Relaxed structures from a DFT study of Ni substituting for Si at the Σ11 (113)[1-10] symmetric tilt grain boundary in fluorite NiSi2

They can include metastable forms and reference structures, such as a clean host or a free molecule. Learned potentials proposed many of the starting structures, and made any amorphous part.

A periodic cell (43 Ni and 83 Si atoms), relaxed in r2SCAN with the first 21 atoms held:
126
Lattice="5.7128 -6.3158 0 5.7128 6.3158 0 0 0 23.3645" pbc="T T T"
Si 3.197 -3.366 0
Si 7.006 -3.366 0
Si 5.135 -1.866 0
Si 8.944 -1.866 0
Ni 1.745 0.496 0
Ni 5.553 0.496 0
Ni 9.362 0.496 0
Si 5.102 2.95 0
Si 7.039 4.45 0
Si 3.672 -0.09 1.33
Si 7.48 -0.09 1.33
Si 11.289 -0.09 1.33
Ni 3.865 -2.356 1.942
Ni 7.674 -2.356 1.942
Ni 5.769 3.96 1.942
Ni 3.865 -2.356 21.422
Ni 7.674 -2.356 21.422
Ni 5.769 3.96 21.422
Si 3.672 -0.09 22.034
Si 7.48 -0.09 22.034
Si 11.289 -0.09 22.034
Si 1.859 1.625 2.091
Si 5.671 1.625 2.092
Si 9.479 1.624 2.103
Si 5.74 -2.888 3.059
Si 3.837 3.445 3.07
Si 7.649 3.428 3.057
Ni 3.783 1.091 3.345
Ni 5.694 -5.232 3.359
Ni 7.59 1.084 3.358
Si 3.81 -1.182 3.851
Si 7.619 -1.187 3.873
Si 5.715 5.128 3.872
Si 1.895 0.534 4.577
Si 5.69 0.533 4.572
Si 9.506 0.53 4.593
Ni 1.932 -1.729 5.115
Ni 5.7 -1.727 5.118
Ni 9.527 -1.699 5.151
Si 3.798 2.309 5.348
Si 5.702 -4.037 5.377
Si 7.609 2.279 5.375
Si 3.816 -2.333 6.327
Si 7.619 -2.282 6.31
Si 5.727 4.03 6.304
Ni 1.917 1.735 6.541
Ni 5.682 1.735 6.533
Ni 9.512 1.676 6.566
Si 1.962 -0.536 7.083
Si 5.69 -0.536 7.089
Si 9.536 -0.607 7.257
Si 5.738 -5.134 7.822
Si 3.811 1.119 7.793
Si 7.574 1.173 7.812
Ni 5.853 5.244 8.246
Ni 3.828 -1.164 8.324
Ni 7.524 -1.083 8.267
Si 3.768 -3.489 8.644
Si 7.655 -3.365 8.66
Si 5.581 2.974 8.67
Si 1.921 -1.653 9.593
Si 5.743 -1.656 9.593
Ni 9.582 -1.626 9.607
Ni 3.734 2.15 9.745
Ni 7.509 2.323 9.727
Ni 5.673 -3.999 9.756
Si 7.827 -0.009 10.318
Si 11.35 -0.042 10.32
Si 3.88 -0.026 10.365
Si 4.263 3.482 11.54
Si 6.149 1.846 11.613
Si 4.331 -4.433 11.69
Si 6.28 -2.949 11.688
Ni 1.971 -0.542 11.692
Ni 5.827 -0.53 11.682
Si 2.416 1.822 11.658
Si 8.12 3.332 11.679
Ni 9.592 -0.413 11.833
Si 0.097 0.098 13.021
Si 3.885 0.062 12.992
Si 7.668 0.112 13.02
Ni 5.646 -3.948 13.641
Ni 3.761 2.357 13.571
Ni 7.49 2.357 13.635
Si 1.898 -1.636 13.779
Si 5.735 -1.62 13.779
Si 9.54 -1.631 13.788
Si 3.74 -3.437 14.729
Si 7.591 -3.427 14.727
Si 5.64 2.908 14.753
Ni 3.803 -1.089 15.024
Ni 7.617 -1.093 15.052
Ni 5.716 5.238 15.063
Si 5.689 -5.129 15.548
Si 3.789 1.186 15.516
Si 7.59 1.178 15.541
Si 1.905 -0.534 16.256
Si 5.7 -0.539 16.251
Si 9.513 -0.529 16.252
Ni 1.887 1.722 16.812
Ni 5.68 1.717 16.819
Ni 9.488 1.725 16.82
Si 3.803 -2.285 17.03
Si 7.614 -2.289 17.042
Si 5.71 4.028 17.049
Si 5.689 -4.025 18.001
Si 3.782 2.292 18.009
Si 7.586 2.291 18.009
Ni 1.904 -1.716 18.229
Ni 5.706 -1.718 18.226
Ni 9.518 -1.713 18.226
Si 1.883 0.537 18.787
Si 5.687 0.534 18.791
Si 9.496 0.539 18.79
Si 3.802 -1.184 19.502
Si 7.608 -1.184 19.5
Si 5.706 5.134 19.502
Ni 5.684 -5.228 20.009
Ni 3.777 1.087 20.014
Ni 7.584 1.085 20.015
Si 5.74 -2.88 20.301
Si 3.836 3.437 20.302
Si 7.645 3.436 20.302
Si 1.855 1.625 21.273
Si 5.663 1.625 21.274
Si 9.473 1.626 21.272

A periodic cell (43 Ni and 83 Si atoms), relaxed in r2SCAN with the first 21 atoms held:
126
Lattice="5.7128 -6.3158 0 5.7128 6.3158 0 0 0 23.3645" pbc="T T T"
Si 3.197 -3.366 0
Si 7.006 -3.366 0
Si 5.135 -1.866 0
Si 8.944 -1.866 0
Ni 1.745 0.496 0
Ni 5.553 0.496 0
Ni 9.362 0.496 0
Si 5.102 2.95 0
Si 7.039 4.45 0
Si 3.672 -0.09 1.33
Si 7.48 -0.09 1.33
Si 11.289 -0.09 1.33
Ni 3.865 -2.356 1.942
Ni 7.674 -2.356 1.942
Ni 5.769 3.96 1.942
Ni 3.865 -2.356 21.422
Ni 7.674 -2.356 21.422
Ni 5.769 3.96 21.422
Si 3.672 -0.09 22.034
Si 7.48 -0.09 22.034
Si 11.289 -0.09 22.034
Si 1.858 1.624 2.09
Si 5.673 1.623 2.092
Si 9.478 1.623 2.09
Si 5.74 -2.879 3.062
Si 3.837 3.439 3.064
Si 7.646 3.436 3.066
Ni 3.782 1.085 3.348
Ni 5.686 -5.23 3.353
Ni 7.599 1.085 3.359
Si 3.804 -1.187 3.866
Si 7.616 -1.185 3.864
Si 5.712 5.13 3.865
Si 1.885 0.53 4.568
Si 5.693 0.536 4.567
Si 9.508 0.539 4.585
Ni 1.907 -1.719 5.148
Ni 5.712 -1.716 5.141
Ni 9.527 -1.713 5.147
Si 5.693 -4.028 5.359
Si 3.788 2.288 5.353
Si 7.608 2.288 5.366
Si 3.814 -2.293 6.34
Si 7.618 -2.291 6.317
Si 5.715 4.036 6.336
Ni 1.883 1.71 6.535
Ni 5.692 1.721 6.536
Ni 9.515 1.723 6.57
Si 1.909 -0.548 7.127
Si 5.711 -0.539 7.118
Si 9.525 -0.533 7.128
Si 5.713 -5.125 7.841
Si 3.792 1.154 7.794
Si 7.599 1.164 7.807
Ni 3.818 -1.107 8.345
Ni 7.621 -1.101 8.326
Ni 5.718 5.251 8.354
Si 7.593 -3.419 8.595
Si 5.668 2.896 8.612
Si 3.804 -3.457 8.681
Si 1.922 -1.681 9.578
Si 5.716 -1.592 9.597
Si 9.544 -1.616 9.603
Ni 3.751 2.342 9.679
Ni 7.524 2.321 9.719
Ni 5.751 -3.974 9.811
Si 0.16 0.068 10.408
Si 3.818 0.125 10.408
Si 7.699 0.098 10.352
Si 4.344 -4.465 11.683
Si 6.306 -2.817 11.684
Ni 2.018 -0.725 11.684
Ni 5.817 -0.476 11.683
Ni 9.61 -0.487 11.683
Ni 2.108 1.835 11.686
Si 6.05 1.879 11.678
Si 3.926 3.311 11.684
Si 8.116 3.278 11.684
Si 0.159 0.067 12.959
Si 3.816 0.126 12.961
Si 7.698 0.097 13.014
Ni 5.748 -3.974 13.556
Ni 7.52 2.319 13.646
Ni 3.748 2.342 13.689
Si 1.918 -1.685 13.788
Si 5.713 -1.593 13.769
Si 9.542 -1.617 13.763
Si 3.8 -3.46 14.686
Si 7.589 -3.419 14.772
Si 5.666 2.895 14.754
Ni 3.814 -1.111 15.02
Ni 7.618 -1.102 15.039
Ni 5.716 5.251 15.011
Si 5.712 -5.126 15.526
Si 3.791 1.151 15.572
Si 7.597 1.162 15.559
Si 1.906 -0.548 16.239
Si 5.708 -0.539 16.247
Si 9.523 -0.533 16.238
Ni 1.881 1.709 16.831
Ni 5.69 1.719 16.829
Ni 9.512 1.721 16.796
Si 3.813 -2.296 17.026
Si 7.618 -2.292 17.049
Si 5.714 4.035 17.028
Si 5.69 -4.028 18.006
Si 3.786 2.288 18.012
Si 7.606 2.288 17.999
Ni 1.906 -1.72 18.217
Ni 5.712 -1.716 18.223
Ni 9.527 -1.713 18.217
Si 1.885 0.529 18.799
Si 5.694 0.534 18.798
Si 9.508 0.538 18.781
Si 3.802 -1.186 19.498
Si 7.615 -1.183 19.499
Si 5.71 5.131 19.5
Ni 5.685 -5.229 20.013
Ni 3.782 1.085 20.018
Ni 7.598 1.086 20.007
Si 5.74 -2.88 20.302
Si 3.837 3.439 20.299
Si 7.646 3.436 20.297
Si 1.858 1.624 21.274
Si 5.671 1.624 21.272
Si 9.476 1.624 21.274

A periodic cell (43 Ni and 83 Si atoms), relaxed in r2SCAN with the first 21 atoms held:
126
Lattice="5.7128 -6.3158 0 5.7128 6.3158 0 0 0 23.3645" pbc="T T T"
Si 3.197 -3.366 0
Si 7.006 -3.366 0
Si 5.135 -1.866 0
Si 8.944 -1.866 0
Ni 1.745 0.496 0
Ni 5.553 0.496 0
Ni 9.362 0.496 0
Si 5.102 2.95 0
Si 7.039 4.45 0
Si 3.672 -0.09 1.33
Si 7.48 -0.09 1.33
Si 11.289 -0.09 1.33
Ni 3.865 -2.356 1.942
Ni 7.674 -2.356 1.942
Ni 5.769 3.96 1.942
Ni 3.865 -2.356 21.422
Ni 7.674 -2.356 21.422
Ni 5.769 3.96 21.422
Si 3.672 -0.09 22.034
Si 7.48 -0.09 22.034
Si 11.289 -0.09 22.034
Si 1.87 1.627 2.091
Si 5.69 1.626 2.091
Si 9.482 1.623 2.093
Si 5.748 -2.875 3.078
Si 3.836 3.437 3.071
Si 7.649 3.423 3.062
Ni 5.692 -5.229 3.342
Ni 3.809 1.077 3.324
Ni 7.608 1.076 3.362
Si 3.831 -1.193 3.874
Si 7.627 -1.2 3.89
Si 5.715 5.132 3.864
Si 1.908 0.506 4.528
Si 5.705 0.536 4.586
Si 9.522 0.546 4.597
Ni 1.923 -1.743 5.13
Ni 9.526 -1.71 5.145
Ni 5.748 -1.715 5.157
Si 3.804 2.284 5.338
Si 5.738 -4.025 5.361
Si 7.625 2.277 5.369
Si 3.843 -2.268 6.341
Si 5.716 4.052 6.307
Si 7.653 -2.359 6.448
Ni 1.926 1.62 6.446
Ni 5.693 1.741 6.545
Ni 9.551 1.757 6.566
Si 1.94 -0.567 7.119
Si 5.735 -0.521 7.13
Si 9.544 -0.502 7.115
Si 7.627 1.199 7.791
Si 5.822 -5.066 7.853
Si 3.76 1.258 7.922
Ni 7.652 -0.999 8.348
Ni 5.713 5.239 8.324
Ni 3.853 -1.1 8.357
Ni 7.756 -3.522 8.584
Si 5.716 2.927 8.562
Si 3.832 -3.451 8.669
Si 1.919 -1.655 9.542
Si 5.837 -1.732 9.565
Si 9.484 -1.72 9.584
Ni 7.535 2.368 9.699
Ni 5.66 -4.043 9.887
Ni 4.15 2.294 10.024
Si 3.985 -0.04 10.408
Si 11.368 -0.033 10.386
Si 7.663 0.145 10.353
Si 2.026 1.595 10.572
Si 5.986 1.783 11.446
Ni 1.97 -0.519 11.591
Si 4.273 -4.404 11.705
Si 6.442 -2.893 11.735
Ni 5.819 -0.563 11.697
Ni 9.475 -0.431 11.709
Si 8.037 3.344 11.666
Si 3.223 3.447 11.761
Si 5.764 -6.227 12.986
Si 3.82 0.121 13
Si 7.618 0.129 13.025
Ni 5.613 -3.944 13.596
Ni 7.327 2.37 13.57
Si 1.872 -1.603 13.735
Ni 3.842 2.397 13.668
Si 5.679 -1.609 13.785
Si 9.539 -1.58 13.79
Si 3.678 -3.447 14.675
Si 7.569 -3.434 14.691
Si 5.624 2.957 14.844
Ni 3.76 -1.101 15.021
Ni 7.6 -1.091 15.036
Ni 5.709 5.289 15.05
Si 5.664 -5.093 15.54
Si 7.535 1.193 15.506
Si 3.779 1.18 15.552
Si 5.678 -0.543 16.243
Si 1.886 -0.512 16.259
Si 9.49 -0.516 16.252
Ni 1.865 1.741 16.808
Ni 9.443 1.737 16.787
Ni 5.67 1.715 16.855
Si 3.778 -2.28 17.02
Si 7.6 -2.277 17.032
Si 5.696 4.053 17.056
Si 5.657 -4.018 17.979
Si 3.76 2.297 18.015
Si 7.574 2.295 18.021
Ni 1.887 -1.707 18.23
Ni 5.689 -1.714 18.22
Ni 9.508 -1.703 18.225
Si 1.872 0.546 18.782
Si 5.68 0.535 18.809
Si 9.478 0.551 18.774
Si 3.79 -1.18 19.5
Si 7.595 -1.183 19.498
Si 5.692 5.143 19.509
Ni 5.669 -5.218 19.994
Ni 3.763 1.09 20.021
Ni 7.582 1.085 20.024
Si 5.736 -2.875 20.295
Si 3.832 3.443 20.299
Si 7.642 3.438 20.301
Si 1.841 1.624 21.272
Si 5.658 1.626 21.273
Si 9.468 1.625 21.273

A periodic cell (42 Ni and 84 Si atoms), relaxed in r2SCAN with the first 21 atoms held:
126
Lattice="5.7128 -6.3158 0 5.7128 6.3158 0 0 0 23.3645" pbc="T T T"
Si 3.197 -3.366 0
Si 7.006 -3.366 0
Si 5.135 -1.866 0
Si 8.944 -1.866 0
Ni 1.745 0.496 0
Ni 5.553 0.496 0
Ni 9.362 0.496 0
Si 5.102 2.95 0
Si 7.039 4.45 0
Si 3.672 -0.09 1.33
Si 7.48 -0.09 1.33
Si 11.289 -0.09 1.33
Ni 3.865 -2.356 1.942
Ni 7.674 -2.356 1.942
Ni 5.769 3.96 1.942
Ni 3.865 -2.356 21.422
Ni 7.674 -2.356 21.422
Ni 5.769 3.96 21.422
Si 3.672 -0.09 22.034
Si 7.48 -0.09 22.034
Si 11.289 -0.09 22.034
Si 1.867 1.621 2.088
Si 5.677 1.622 2.092
Si 9.491 1.622 2.094
Si 5.745 -2.886 3.061
Si 3.839 3.431 3.058
Si 7.649 3.437 3.068
Ni 5.708 -5.235 3.365
Ni 3.792 1.075 3.351
Ni 7.607 1.082 3.358
Si 3.817 -1.197 3.869
Si 7.623 -1.191 3.859
Si 5.723 5.125 3.862
Si 1.907 0.529 4.59
Si 5.706 0.519 4.567
Si 9.52 0.53 4.577
Ni 5.73 -1.737 5.145
Ni 9.533 -1.728 5.137
Ni 1.92 -1.724 5.157
Si 3.807 2.272 5.35
Si 5.726 -4.044 5.369
Si 7.624 2.281 5.361
Si 3.831 -2.301 6.345
Si 7.639 -2.303 6.316
Si 5.721 4.023 6.318
Ni 5.71 1.702 6.536
Ni 1.928 1.7 6.591
Ni 9.532 1.713 6.56
Si 1.93 -0.562 7.135
Si 5.744 -0.562 7.113
Si 9.529 -0.547 7.106
Si 5.711 -5.145 7.827
Si 7.623 1.141 7.789
Si 3.857 1.155 7.844
Ni 7.649 -1.131 8.349
Ni 5.708 5.232 8.334
Ni 3.857 -1.115 8.359
Si 7.667 -3.457 8.617
Si 5.694 2.9 8.584
Si 3.84 -3.471 8.67
Si 1.92 -1.678 9.551
Si 5.771 -1.657 9.623
Si 9.536 -1.623 9.636
Ni 7.542 2.341 9.665
Ni 5.778 -4.014 9.824
Ni 3.899 2.33 9.836
Si 7.662 0.144 10.347
Si 3.919 -0.01 10.394
Si 5.71 6.299 10.39
Si 1.995 1.552 10.927
Si 5.881 1.844 11.336
Ni 1.969 -0.6 11.642
Si 4.301 -4.381 11.703
Si 6.46 -2.822 11.748
Ni 5.791 -0.473 11.684
Ni 9.512 -0.39 11.698
Si 8.019 3.294 11.662
Si 3.221 3.489 11.748
Si 5.764 -6.223 13.012
Si 3.834 0.128 13.014
Si 7.629 0.16 13.024
Ni 5.639 -3.918 13.583
Ni 3.854 2.417 13.639
Ni 7.394 2.386 13.618
Si 1.88 -1.613 13.77
Si 5.69 -1.569 13.787
Si 9.544 -1.555 13.79
Si 3.713 -3.427 14.688
Si 7.592 -3.421 14.702
Si 5.642 2.968 14.83
Ni 3.775 -1.079 15.031
Ni 7.611 -1.077 15.034
Ni 5.709 5.304 15.061
Si 5.68 -5.074 15.538
Si 3.788 1.203 15.54
Si 7.553 1.199 15.531
Si 1.895 -0.503 16.264
Si 5.691 -0.526 16.251
Si 9.497 -0.503 16.26
Ni 1.878 1.749 16.809
Ni 9.464 1.751 16.792
Ni 5.675 1.731 16.852
Si 3.789 -2.268 17.025
Si 7.609 -2.269 17.033
Si 5.699 4.062 17.058
Si 5.673 -4.011 17.988
Si 3.769 2.307 18.018
Si 7.584 2.302 18.02
Ni 1.894 -1.701 18.23
Ni 5.699 -1.706 18.221
Ni 9.511 -1.694 18.229
Si 5.686 0.543 18.808
Si 1.879 0.552 18.783
Si 9.488 0.559 18.778
Si 3.796 -1.176 19.502
Si 7.6 -1.177 19.502
Si 5.699 5.147 19.51
Ni 5.678 -5.215 19.998
Ni 3.771 1.093 20.021
Ni 7.589 1.091 20.023
Si 5.738 -2.87 20.297
Si 3.833 3.447 20.301
Si 7.644 3.444 20.302
Si 1.848 1.625 21.273
Si 5.663 1.627 21.275
Si 9.475 1.626 21.275

A periodic cell (43 Ni and 83 Si atoms), relaxed in r2SCAN with the first 21 atoms held:
126
Lattice="5.7128 -6.3158 0 5.7128 6.3158 0 0 0 23.3645" pbc="T T T"
Si 3.197 -3.366 0
Si 7.006 -3.366 0
Si 5.135 -1.866 0
Si 8.944 -1.866 0
Ni 1.745 0.496 0
Ni 5.553 0.496 0
Ni 9.362 0.496 0
Si 5.102 2.95 0
Si 7.039 4.45 0
Si 3.672 -0.09 1.33
Si 7.48 -0.09 1.33
Si 11.289 -0.09 1.33
Ni 3.865 -2.356 1.942
Ni 7.674 -2.356 1.942
Ni 5.769 3.96 1.942
Ni 3.865 -2.356 21.422
Ni 7.674 -2.356 21.422
Ni 5.769 3.96 21.422
Si 3.672 -0.09 22.034
Si 7.48 -0.09 22.034
Si 11.289 -0.09 22.034
Si 1.86 1.624 2.093
Si 5.672 1.625 2.092
Si 9.485 1.623 2.092
Si 5.742 -2.881 3.068
Si 3.836 3.436 3.064
Si 7.647 3.436 3.062
Ni 3.784 1.083 3.347
Ni 7.6 1.082 3.343
Ni 5.692 -5.229 3.362
Si 3.813 -1.187 3.868
Si 7.617 -1.188 3.87
Si 5.711 5.133 3.864
Si 1.892 0.541 4.582
Si 5.702 0.527 4.558
Si 9.504 0.535 4.58
Ni 1.911 -1.712 5.14
Ni 5.721 -1.722 5.149
Ni 9.524 -1.716 5.144
Si 7.61 2.29 5.347
Si 5.702 -4.029 5.374
Si 3.795 2.288 5.353
Si 3.811 -2.296 6.331
Si 5.717 4.038 6.313
Si 7.631 -2.284 6.353
Ni 5.708 1.707 6.513
Ni 9.498 1.716 6.55
Ni 1.903 1.727 6.559
Si 5.731 -0.551 7.13
Si 1.909 -0.528 7.118
Si 9.521 -0.538 7.139
Si 5.704 -5.114 7.828
Si 3.819 1.157 7.805
Si 7.597 1.175 7.826
Ni 3.809 -1.11 8.33
Ni 5.716 5.256 8.321
Ni 7.648 -1.098 8.361
Si 3.75 -3.443 8.642
Si 5.656 2.931 8.555
Si 7.646 -3.447 8.676
Si 1.894 -1.601 9.594
Si 5.745 -1.618 9.6
Ni 5.654 -3.931 9.738
Si 9.571 -1.631 9.709
Ni 3.879 2.245 9.734
Ni 7.465 2.386 9.714
Si 5.783 -6.192 10.364
Si 3.892 0.018 10.369
Si 7.679 0.151 10.363
Si 5.853 1.922 11.56
Si 4.283 -4.319 11.674
Si 6.337 -2.956 11.683
Ni 1.99 -0.487 11.679
Ni 5.815 -0.507 11.68
Ni 9.572 -0.248 11.683
Si 2.592 1.958 11.687
Si 8.006 3.361 11.68
Ni 4.19 3.592 11.688
Si 5.778 -6.193 13.002
Si 3.885 0.024 13.007
Si 7.671 0.149 13.004
Ni 5.635 -3.931 13.625
Ni 7.429 2.385 13.631
Si 9.558 -1.626 13.661
Ni 3.844 2.255 13.652
Si 1.879 -1.604 13.764
Si 5.737 -1.615 13.763
Si 3.721 -3.448 14.713
Si 7.62 -3.447 14.701
Si 5.632 2.935 14.812
Ni 3.795 -1.119 15.034
Ni 7.636 -1.1 15.008
Ni 5.707 5.263 15.046
Si 5.688 -5.112 15.538
Si 7.573 1.177 15.527
Si 3.804 1.151 15.568
Si 5.717 -0.553 16.235
Si 1.897 -0.529 16.248
Si 9.51 -0.537 16.226
Ni 1.885 1.725 16.813
Ni 9.477 1.716 16.808
Ni 5.693 1.704 16.856
Si 3.8 -2.299 17.032
Si 7.622 -2.285 17.016
Si 5.709 4.036 17.049
Si 5.683 -4.029 17.989
Si 3.782 2.288 18.013
Si 7.595 2.289 18.018
Ni 1.902 -1.712 18.226
Ni 5.712 -1.722 18.216
Ni 9.518 -1.716 18.22
Si 1.884 0.539 18.786
Si 5.694 0.526 18.809
Si 9.495 0.534 18.78
Si 3.804 -1.185 19.496
Si 7.61 -1.188 19.494
Si 5.703 5.135 19.5
Ni 5.682 -5.228 20.003
Ni 3.776 1.084 20.021
Ni 7.594 1.082 20.023
Si 5.74 -2.881 20.295
Si 3.835 3.437 20.299
Si 7.646 3.435 20.301
Si 1.852 1.624 21.271
Si 5.667 1.625 21.273
Si 9.477 1.624 21.273

A periodic cell (43 Ni and 83 Si atoms), relaxed in r2SCAN with the first 21 atoms held:
126
Lattice="5.7128 -6.3158 0 5.7128 6.3158 0 0 0 23.3645" pbc="T T T"
Si 3.197 -3.366 0
Si 7.006 -3.366 0
Si 5.135 -1.866 0
Si 8.944 -1.866 0
Ni 1.745 0.496 0
Ni 5.553 0.496 0
Ni 9.362 0.496 0
Si 5.102 2.95 0
Si 7.039 4.45 0
Si 3.672 -0.09 1.33
Si 7.48 -0.09 1.33
Si 11.289 -0.09 1.33
Ni 3.865 -2.356 1.942
Ni 7.674 -2.356 1.942
Ni 5.769 3.96 1.942
Ni 3.865 -2.356 21.422
Ni 7.674 -2.356 21.422
Ni 5.769 3.96 21.422
Si 3.672 -0.09 22.034
Si 7.48 -0.09 22.034
Si 11.289 -0.09 22.034
Si 1.839 1.622 2.1
Si 5.656 1.624 2.1
Si 9.465 1.623 2.098
Si 5.732 -2.892 3.075
Si 3.83 3.426 3.055
Si 7.643 3.428 3.063
Ni 5.661 -5.234 3.371
Ni 3.76 1.078 3.352
Ni 7.58 1.082 3.36
Si 3.791 -1.194 3.868
Si 7.586 -1.188 3.859
Si 5.693 5.127 3.866
Si 1.861 0.527 4.59
Si 5.674 0.517 4.567
Si 9.478 0.537 4.612
Ni 1.896 -1.731 5.128
Ni 5.69 -1.735 5.145
Ni 9.49 -1.728 5.113
Si 5.649 -4.046 5.401
Si 3.753 2.278 5.357
Si 7.572 2.282 5.375
Si 7.601 -2.283 6.316
Si 5.683 3.998 6.285
Si 3.782 -2.299 6.356
Ni 5.656 1.686 6.53
Ni 1.847 1.705 6.564
Ni 9.452 1.723 6.608
Si 1.882 -0.562 7.122
Si 5.687 -0.568 7.132
Si 9.483 -0.542 7.1
Si 3.767 1.139 7.799
Si 5.645 -5.176 7.938
Si 7.536 1.187 7.873
Ni 5.671 5.173 8.207
Ni 7.626 -1.088 8.339
Ni 3.777 -1.125 8.361
Si 7.557 -3.405 8.568
Si 5.58 2.892 8.603
Si 3.673 -3.445 8.719
Si 1.764 -1.609 9.649
Si 5.736 -1.585 9.618
Si 9.616 -1.568 9.674
Ni 3.698 2.306 9.722
Ni 5.661 -3.85 9.774
Ni 7.363 2.348 9.808
Ni 0.066 -0.018 10.398
Si 3.924 0.024 10.383
Si 7.649 0.123 10.367
Si 1.817 1.434 10.755
Si 4.425 -4.524 11.631
Si 6.424 -2.844 11.736
Ni 5.803 -0.489 11.715
Si 8.154 3.259 11.704
Si 3.186 3.415 11.687
Ni 2.126 -0.653 11.754
Ni 9.427 -0.482 11.752
Si 5.967 1.83 11.967
Si 0.097 0.046 12.832
Si 3.894 0.1 13.01
Si 7.66 0.135 13.056
Ni 4.023 2.38 13.521
Ni 5.702 -3.955 13.591
Ni 7.543 2.362 13.696
Si 1.952 -1.644 13.811
Si 5.727 -1.616 13.795
Si 9.592 -1.6 13.771
Si 7.691 -3.455 14.635
Si 3.821 -3.423 14.727
Si 5.733 2.969 14.807
Ni 7.653 -1.119 15.04
Ni 5.751 5.288 15.031
Ni 3.846 -1.07 15.064
Si 5.738 -5.099 15.518
Si 3.859 1.21 15.486
Si 7.636 1.159 15.573
Si 1.937 -0.509 16.241
Si 9.551 -0.521 16.241
Si 5.751 -0.538 16.264
Ni 1.949 1.741 16.775
Ni 5.724 1.73 16.834
Ni 9.533 1.732 16.822
Si 3.837 -2.28 17.04
Si 7.646 -2.288 17.029
Si 5.736 4.06 17.047
Si 5.74 -4.018 17.977
Si 3.818 2.3 18.008
Si 7.631 2.3 18.015
Ni 1.925 -1.703 18.218
Ni 5.738 -1.714 18.234
Ni 9.544 -1.702 18.223
Si 5.711 0.54 18.798
Si 9.521 0.547 18.791
Si 1.917 0.551 18.763
Si 3.822 -1.18 19.499
Si 7.632 -1.181 19.5
Si 5.727 5.141 19.504
Ni 5.715 -5.222 19.994
Ni 3.795 1.09 20.017
Ni 7.608 1.09 20.018
Si 5.749 -2.878 20.3
Si 3.841 3.442 20.298
Si 7.651 3.444 20.298
Si 1.868 1.627 21.274
Si 5.678 1.627 21.276
Si 9.494 1.627 21.269

A slab (43 Ni and 83 Si atoms), relaxed in r2SCAN with the first 21 atoms held:
126
Lattice="5.7128 -6.3158 0 5.7128 6.3158 0 0 0 35.05" pbc="T T F"
Ni 3.911 -2.376 16.39
Ni 7.72 -2.376 16.39
Ni 5.816 3.94 16.39
Si 3.719 -0.104 16.989
Si 7.528 -0.104 16.989
Si 5.624 6.212 16.989
Si 3.239 -3.394 18.323
Si 7.047 -3.394 18.323
Si 5.179 -1.893 18.329
Si 8.988 -1.893 18.329
Ni 1.791 0.472 18.328
Ni 5.599 0.472 18.328
Ni 9.408 0.472 18.328
Si 5.143 2.922 18.323
Si 7.084 4.423 18.329
Si 3.718 -0.099 19.673
Si 7.527 -0.099 19.673
Si 5.623 6.217 19.673
Ni 3.9 -2.373 20.252
Ni 7.709 -2.373 20.252
Ni 5.804 3.943 20.252
Si 5.754 -2.815 6.495
Si 3.85 3.501 6.496
Si 7.659 3.501 6.496
Ni 1.947 -0.482 6.908
Ni 5.755 -0.482 6.908
Ni 9.563 -0.482 6.908
Si 1.941 1.875 7.083
Si 5.749 1.875 7.083
Si 9.558 1.875 7.083
Si 5.756 -6.23 7.938
Si 3.852 0.086 7.938
Si 7.66 0.086 7.939
Ni 5.75 -3.957 8.575
Ni 3.846 2.358 8.575
Ni 7.655 2.358 8.575
Si 1.944 -1.66 8.81
Si 5.752 -1.66 8.81
Si 9.561 -1.66 8.81
Si 3.846 -3.405 9.694
Si 7.654 -3.405 9.694
Si 5.75 2.91 9.695
Ni 3.849 -1.09 10.037
Ni 7.657 -1.09 10.037
Ni 5.753 5.226 10.037
Si 5.745 -5.142 10.488
Si 3.841 1.173 10.489
Si 7.65 1.173 10.489
Si 1.944 -0.551 11.231
Si 5.753 -0.551 11.232
Si 9.561 -0.551 11.232
Ni 1.934 1.724 11.745
Ni 5.743 1.724 11.745
Ni 9.552 1.724 11.745
Si 3.853 -2.286 12.03
Si 7.661 -2.285 12.03
Si 5.757 4.03 12.03
Si 5.743 -4.032 12.957
Si 3.838 2.284 12.957
Si 7.647 2.284 12.956
Ni 1.948 -1.725 13.212
Ni 5.757 -1.725 13.213
Ni 9.565 -1.725 13.213
Si 1.934 0.533 13.732
Si 5.743 0.533 13.733
Si 9.552 0.533 13.732
Si 3.848 -1.197 14.479
Si 7.658 -1.197 14.479
Si 5.753 5.118 14.478
Ni 5.736 -5.24 14.96
Ni 3.832 1.076 14.96
Ni 7.641 1.076 14.958
Si 5.788 -2.893 15.27
Si 3.884 3.423 15.27
Si 7.692 3.423 15.269
Si 1.907 1.608 16.232
Si 5.716 1.607 16.232
Si 9.523 1.607 16.232
Si 1.894 1.614 20.43
Si 5.704 1.612 20.423
Si 9.512 1.614 20.425
Si 5.776 -2.894 21.374
Si 3.873 3.415 21.37
Si 7.674 3.435 21.395
Ni 5.721 -5.229 21.702
Ni 3.82 1.076 21.691
Ni 7.629 1.095 21.706
Si 3.823 -1.195 22.174
Si 7.647 -1.185 22.157
Si 5.739 5.122 22.166
Si 1.92 0.544 22.935
Si 9.54 0.537 22.938
Si 5.726 0.553 22.941
Ni 1.91 -1.71 23.449
Ni 5.752 -1.721 23.392
Ni 9.555 -1.737 23.396
Si 5.725 -4.025 23.722
Si 3.817 2.292 23.692
Si 7.627 2.301 23.721
Si 3.848 -2.292 24.581
Si 7.64 -2.269 24.604
Si 5.732 4.074 24.688
Ni 9.538 1.738 24.903
Ni 1.929 1.755 24.897
Ni 5.698 1.794 24.913
Si 9.575 -0.604 25.345
Si 5.743 -0.508 25.364
Si 1.883 -0.533 25.453
Si 7.543 1.211 26.136
Si 5.836 -5.132 26.221
Si 3.816 1.217 26.184
Ni 3.858 -1.051 26.446
Ni 7.622 -1.05 26.507
Ni 5.724 5.214 26.677
Si 3.779 -3.268 27.032
Si 7.631 -3.338 27.03
Ni 9.537 0.637 27.235
Si 5.718 2.916 27.154
Si 2.005 -1.64 27.886
Ni 5.673 -3.778 27.991
Si 9.426 -1.662 28.028
Si 5.718 -1.482 27.98
Ni 3.759 2.322 28.111
Ni 7.683 2.281 28.073
Si 3.765 0.033 28.548
Si 7.662 0.016 28.701
